Relaxed structures: Pm-3m AuZn(111) on P63/mmc Cr2AlC(0001)

3 cells of AuZn(111) on 7 of Cr2AlC(0001), with [1-21] along [5-4-10]; the film is strained by −2.9% and −2.9% in the plane and +3.5% along its normal. The learned potential PET-MAD placed the film on the substrate, for up to three pairs of terminations. DFT then relaxed up to 6 Å on each side of the interface, with the rest of the substrate held and the rest of the film rigid, and the same atoms of each slab alone.

The interface (14 Al, 21 Au, 14 C, 28 Cr and 21 Zn atoms), relaxed in r2SCAN+rVV10:
98
Lattice="-1.4121 7.3376 0 -5.6485 -4.8917 0 0 0 38.4" pbc="T T F"
Al -5.653 -3.255 7.052
Al -4.241 -0.809 7.052
Al -1.417 -0.809 7.052
Al -5.653 1.637 7.052
Al -2.829 1.637 7.052
Al -4.241 4.082 7.052
Al -1.417 4.082 7.052
Cr -5.649 -1.628 9.228
Cr -2.824 -1.628 9.228
Cr -4.237 0.818 9.228
Cr -1.412 0.818 9.228
Cr -5.649 3.264 9.228
Cr -2.824 3.264 9.228
Cr -1.412 5.71 9.228
C -4.236 -2.442 10.285
C -5.649 0.004 10.285
C -2.824 0.004 10.285
C 0 0.004 10.285
C -4.236 2.45 10.285
C -1.412 2.45 10.285
C -2.824 4.895 10.285
Cr -5.647 -3.259 11.367
Cr -4.235 -0.813 11.367
Cr -1.411 -0.813 11.367
Cr -5.647 1.633 11.367
Cr -2.823 1.633 11.367
Cr -4.235 4.079 11.367
Cr -1.411 4.079 11.367
Al -5.641 -1.626 13.445
Al -2.82 -1.625 13.446
Al -4.235 0.818 13.446
Al -1.411 0.821 13.446
Al -5.646 3.265 13.449
Al -2.824 3.263 13.445
Al -1.412 5.716 13.445
Cr -5.645 -3.261 15.533
Cr -4.229 -0.818 15.544
Cr -1.407 -0.804 15.543
Cr -5.645 1.635 15.536
Cr -2.83 1.631 15.542
Cr -4.236 4.081 15.534
Cr -1.409 4.081 15.527
C -4.239 -2.45 16.615
C -5.644 -0.01 16.596
C -2.821 0.003 16.639
C -7.05 2.45 16.615
C -4.237 2.458 16.615
C -1.424 2.455 16.59
C -2.81 4.904 16.593
Cr -5.665 -1.642 17.634
Cr -2.816 -1.649 17.633
Cr -4.254 0.826 17.633
Cr -1.393 0.837 17.633
Cr -2.823 3.286 17.633
Cr -1.391 5.704 17.636
Cr -5.646 3.264 17.656
Zn -4.207 -0.878 19.705
Zn -1.366 -0.747 19.711
Zn -2.896 1.644 19.71
Au -5.829 -3.177 19.909
Au -5.624 1.444 19.912
Zn -1.403 4.083 19.866
Au -4.062 4.204 19.912
Zn -2.834 -0.004 21.738
Zn -5.648 3.285 21.788
Au -5.092 -1.454 22.121
Au -2.999 2.679 22.136
Au -1.837 6.152 22.131
Zn -0.908 1.488 23.148
Zn -5.07 0.933 23.158
Zn -3.913 4.952 23.159
Au -1.419 4.088 24.178
Au -2.826 0.019 24.306
Au -5.65 3.275 24.33
Zn -4.708 -1.616 25.099
Zn -3.296 2.461 25.099
Zn -1.884 6.537 25.099
Au -5.179 0.83 26.037
Au -0.942 1.646 26.037
Au -3.767 4.907 26.037
Zn -2.826 0.015 26.992
Zn -5.65 3.276 26.992
Zn -1.413 4.092 26.992
Au -4.707 -1.615 27.941
Au -3.295 2.461 27.941
Au -1.882 6.537 27.941
Zn -5.177 0.831 28.732
Zn -0.94 1.646 28.732
Zn -3.765 4.907 28.732
Au -2.82 0.016 29.858
Au -5.644 3.277 29.858
Au -1.408 4.093 29.858
Zn -4.704 -1.614 30.925
Zn -3.292 2.462 30.925
Zn -1.88 6.539 30.925
Au -5.174 0.831 31.359
Au -0.938 1.647 31.359
Au -3.762 4.908 31.359

The strained slab of Pm-3m AuZn(111) alone (21 Au and 21 Zn atoms), relaxed in r2SCAN+rVV10:
42
Lattice="-1.4121 7.3376 0 -5.6485 -4.8917 0 0 0 25.6" pbc="T T F"
Zn -4.707 -1.621 6.99
Zn -3.296 2.453 6.99
Zn -1.887 6.529 6.99
Au -5.185 0.826 7.597
Au -0.945 1.641 7.596
Au -3.772 4.899 7.604
Zn -2.832 0.012 8.486
Zn -5.658 3.271 8.498
Zn -1.419 4.087 8.494
Au -4.713 -1.616 9.696
Au -3.304 2.458 9.696
Au -1.894 6.534 9.696
Zn -5.19 0.831 10.494
Zn -0.952 1.646 10.491
Zn -3.777 4.906 10.498
Au -2.825 0.014 11.449
Au -5.65 3.273 11.449
Au -1.412 4.088 11.449
Zn -4.707 -1.617 12.382
Zn -3.295 2.459 12.382
Zn -1.883 6.536 12.382
Au -5.178 0.829 13.32
Au -0.942 1.644 13.32
Au -3.766 4.905 13.32
Zn -2.825 0.014 14.275
Zn -5.649 3.275 14.275
Zn -1.413 4.09 14.275
Au -4.706 -1.617 15.224
Au -3.294 2.459 15.224
Au -1.881 6.536 15.224
Zn -5.176 0.829 16.015
Zn -0.94 1.645 16.015
Zn -3.764 4.906 16.015
Au -2.819 0.014 17.141
Au -5.643 3.276 17.141
Au -1.407 4.091 17.141
Zn -4.703 -1.616 18.208
Zn -3.291 2.461 18.208
Zn -1.879 6.537 18.208
Au -5.173 0.83 18.642
Au -0.937 1.645 18.642
Au -3.761 4.906 18.642

The interface (14 Al, 21 Au, 14 C, 28 Cr and 21 Zn atoms), relaxed in r2SCAN+rVV10:
98
Lattice="-1.4121 7.3376 0 -5.6485 -4.8917 0 0 0 38.4" pbc="T T F"
Al -5.653 -3.255 6.918
Al -4.241 -0.809 6.918
Al -1.417 -0.809 6.918
Al -5.653 1.637 6.918
Al -2.829 1.637 6.918
Al -4.241 4.082 6.918
Al -1.417 4.082 6.918
Cr -5.649 -1.628 9.094
Cr -2.824 -1.628 9.094
Cr -4.237 0.818 9.094
Cr -1.412 0.818 9.094
Cr -5.649 3.264 9.094
Cr -2.824 3.264 9.094
Cr -1.412 5.71 9.094
C -4.236 -2.442 10.152
C -5.649 0.004 10.152
C -2.824 0.004 10.152
C 0 0.004 10.152
C -4.236 2.45 10.152
C -1.412 2.45 10.152
C -2.824 4.895 10.152
Cr -5.647 -3.259 11.233
Cr -4.235 -0.813 11.233
Cr -1.411 -0.813 11.233
Cr -5.647 1.633 11.233
Cr -2.823 1.633 11.233
Cr -4.235 4.079 11.233
Cr -1.411 4.079 11.233
Al -5.651 -1.626 13.312
Al -2.82 -1.624 13.312
Al -4.242 0.821 13.308
Al -1.41 0.812 13.308
Al -5.646 3.26 13.312
Al -2.817 3.269 13.308
Al -1.411 5.711 13.311
Cr -5.65 -3.269 15.393
Cr -4.241 -0.808 15.394
Cr -1.398 -0.821 15.419
Cr -5.66 1.622 15.419
Cr -2.824 1.631 15.384
Cr -4.227 4.079 15.396
Cr -1.412 4.091 15.418
C -4.235 -2.444 16.437
C -1.412 2.45 16.447
C -5.648 0.003 16.507
C -2.819 0 16.451
C -0.001 -0.001 16.506
C -4.239 2.445 16.451
C -2.821 4.891 16.506
Cr -5.649 -1.654 17.485
Cr -2.843 -1.618 17.486
Cr -4.209 0.825 17.494
Cr -1.431 0.836 17.494
Cr -2.828 3.233 17.493
Cr -5.63 3.275 17.485
Cr -1.411 5.706 17.562
Zn -1.533 -0.748 19.649
Zn -5.528 1.704 19.649
Zn -1.403 3.929 19.648
Au -5.663 -3.418 19.692
Au -4.358 -0.723 19.689
Au -4.091 4.142 19.69
Au -2.823 1.631 19.905
Au -1.411 5.69 21.635
Au -4.232 -2.44 21.866
Zn -4.357 0.346 22.054
Zn -0.885 0.921 22.078
Zn -3.175 3.604 22.061
Au -2.342 -0.86 23.278
Au -5.233 2.459 23.278
Au -0.91 3.283 23.28
Zn -2.833 1.629 24.105
Zn -1.416 5.699 24.291
Zn -4.239 -2.448 24.398
Au -4.71 -0.004 25.135
Au -0.474 0.811 25.135
Au -3.298 4.072 25.135
Zn -2.357 -0.819 26.073
Zn -5.181 2.442 26.073
Zn -0.945 3.257 26.073
Au -4.237 -2.449 27.017
Au -2.825 1.627 27.017
Au -1.413 5.704 27.017
Zn -4.708 -0.004 27.969
Zn -0.472 0.812 27.969
Zn -3.296 4.073 27.969
Au -2.353 -0.819 28.771
Au -5.177 2.442 28.771
Au -0.941 3.257 28.771
Zn -4.238 -2.449 29.959
Zn -2.825 1.628 29.959
Zn -1.413 5.704 29.959
Au -4.708 -0.002 30.854
Au -0.472 0.813 30.854
Au -3.296 4.074 30.854
Zn -2.356 -0.817 31.5
Zn -5.18 2.444 31.5
Zn -0.944 3.26 31.5

The strained slab of Pm-3m AuZn(111) alone (21 Au and 21 Zn atoms), relaxed in r2SCAN+rVV10:
42
Lattice="-1.4121 7.3376 0 -5.6485 -4.8917 0 0 0 25.6" pbc="T T F"
Au -4.712 -0.013 6.98
Au -0.476 0.802 6.979
Au -3.3 4.067 6.979
Zn -2.358 -0.826 7.396
Zn -5.182 2.434 7.379
Zn -0.947 3.249 7.384
Au -4.236 -2.461 8.454
Au -2.824 1.619 8.452
Au -1.409 5.693 8.454
Zn -4.705 -0.012 9.597
Zn -0.471 0.806 9.597
Zn -3.293 4.064 9.597
Au -2.354 -0.826 10.357
Au -5.18 2.436 10.355
Au -0.942 3.253 10.36
Zn -4.244 -2.452 11.334
Zn -2.834 1.624 11.333
Zn -1.421 5.702 11.335
Au -4.709 -0.007 12.278
Au -0.473 0.808 12.278
Au -3.297 4.07 12.278
Zn -2.355 -0.822 13.216
Zn -5.18 2.439 13.216
Zn -0.943 3.254 13.216
Au -4.236 -2.452 14.16
Au -2.823 1.625 14.16
Au -1.411 5.701 14.16
Zn -4.707 -0.006 15.112
Zn -0.47 0.809 15.112
Zn -3.295 4.07 15.112
Au -2.351 -0.822 15.914
Au -5.175 2.439 15.914
Au -0.939 3.254 15.914
Zn -4.236 -2.452 17.102
Zn -2.824 1.625 17.102
Zn -1.412 5.701 17.102
Au -4.707 -0.005 17.997
Au -0.471 0.81 17.997
Au -3.295 4.072 17.997
Zn -2.354 -0.82 18.643
Zn -5.179 2.442 18.643
Zn -0.942 3.257 18.643

The interface (14 Al, 21 Au, 14 C, 28 Cr and 21 Zn atoms), relaxed in r2SCAN+rVV10:
98
Lattice="-1.4121 7.3376 0 -5.6485 -4.8917 0 0 0 38.4" pbc="T T F"
Cr -5.646 -3.261 7.082
Cr -4.234 -0.815 7.082
Cr -1.41 -0.815 7.082
Cr -5.646 1.631 7.082
Cr -2.822 1.631 7.082
Cr -4.234 4.077 7.082
Cr -1.41 4.077 7.082
C -5.647 -4.89 8.093
C -4.235 -2.445 8.093
C -5.647 0.001 8.093
C -2.823 0.001 8.093
C -4.235 2.447 8.093
C -1.411 2.447 8.093
C -2.823 4.893 8.093
Cr -5.645 -1.629 9.187
Cr -2.82 -1.629 9.187
Cr -4.232 0.816 9.187
Cr -1.408 0.816 9.187
Cr -5.645 3.262 9.187
Cr -2.82 3.262 9.187
Cr -1.408 5.708 9.187
Al -5.649 -3.261 11.287
Al -4.236 -0.815 11.287
Al -1.412 -0.815 11.287
Al -5.649 1.631 11.287
Al -2.824 1.631 11.287
Al -4.236 4.076 11.287
Al -1.412 4.076 11.287
Cr -5.643 -1.625 13.369
Cr -2.829 -1.629 13.369
Cr -4.232 0.81 13.369
Cr -1.413 0.818 13.36
Cr -5.644 3.264 13.36
Cr -2.822 3.262 13.363
Cr -1.41 5.703 13.36
C -4.238 -2.445 14.435
C -5.646 0.002 14.435
C -2.823 -0.002 14.435
C -7.06 2.446 14.421
C -4.236 2.444 14.425
C -1.409 2.446 14.426
C -2.825 4.893 14.425
Cr -5.651 -3.265 15.49
Cr -4.236 -0.815 15.533
Cr -1.409 -0.816 15.488
Cr -5.649 1.634 15.489
Cr -2.823 1.632 15.5
Cr -4.236 4.075 15.499
Cr -1.413 4.077 15.5
Al -5.654 -1.621 17.513
Al -2.826 -1.64 17.51
Al -4.226 0.817 17.512
Al -1.412 0.822 17.528
Al -5.641 3.256 17.529
Al -2.825 3.263 17.512
Al -1.418 5.705 17.527
Au -5.507 -3.054 19.607
Au -1.668 -0.794 19.605
Au -5.54 1.398 19.605
Zn -2.82 1.648 19.791
Zn -4.225 4.065 19.788
Zn -1.429 4.07 19.787
Zn -4.241 -0.815 20.726
Zn -0.003 0.005 21.591
Zn -2.825 3.259 21.776
Au -3.865 -3.016 22.197
Au -6.344 -0.03 22.195
Au -2.523 0.613 22.198
Zn -4.709 1.749 23.185
Zn -0.585 2.405 23.182
Zn -3.208 5.64 23.18
Au -4.251 -0.81 24.167
Au -0.022 0.006 24.206
Au -2.844 3.265 24.328
Zn -3.783 -3.258 25.099
Zn -2.371 0.819 25.099
Zn -0.959 4.895 25.099
Au -1.901 -1.627 26.037
Au -4.725 1.634 26.037
Au -0.488 2.449 26.037
Zn -4.254 -0.811 26.993
Zn -0.018 0.004 26.993
Zn -2.842 3.265 26.993
Au -3.784 -3.259 27.941
Au -2.372 0.817 27.941
Au -0.96 4.894 27.941
Zn -1.901 -1.629 28.732
Zn -4.726 1.632 28.732
Zn -0.489 2.447 28.732
Au -4.256 -0.817 29.858
Au -0.019 -0.002 29.858
Au -2.844 3.26 29.858
Zn -3.785 -3.262 30.925
Zn -2.373 0.815 30.925
Zn -0.961 4.891 30.925
Au -1.902 -1.632 31.359
Au -4.726 1.629 31.359
Au -0.49 2.445 31.359
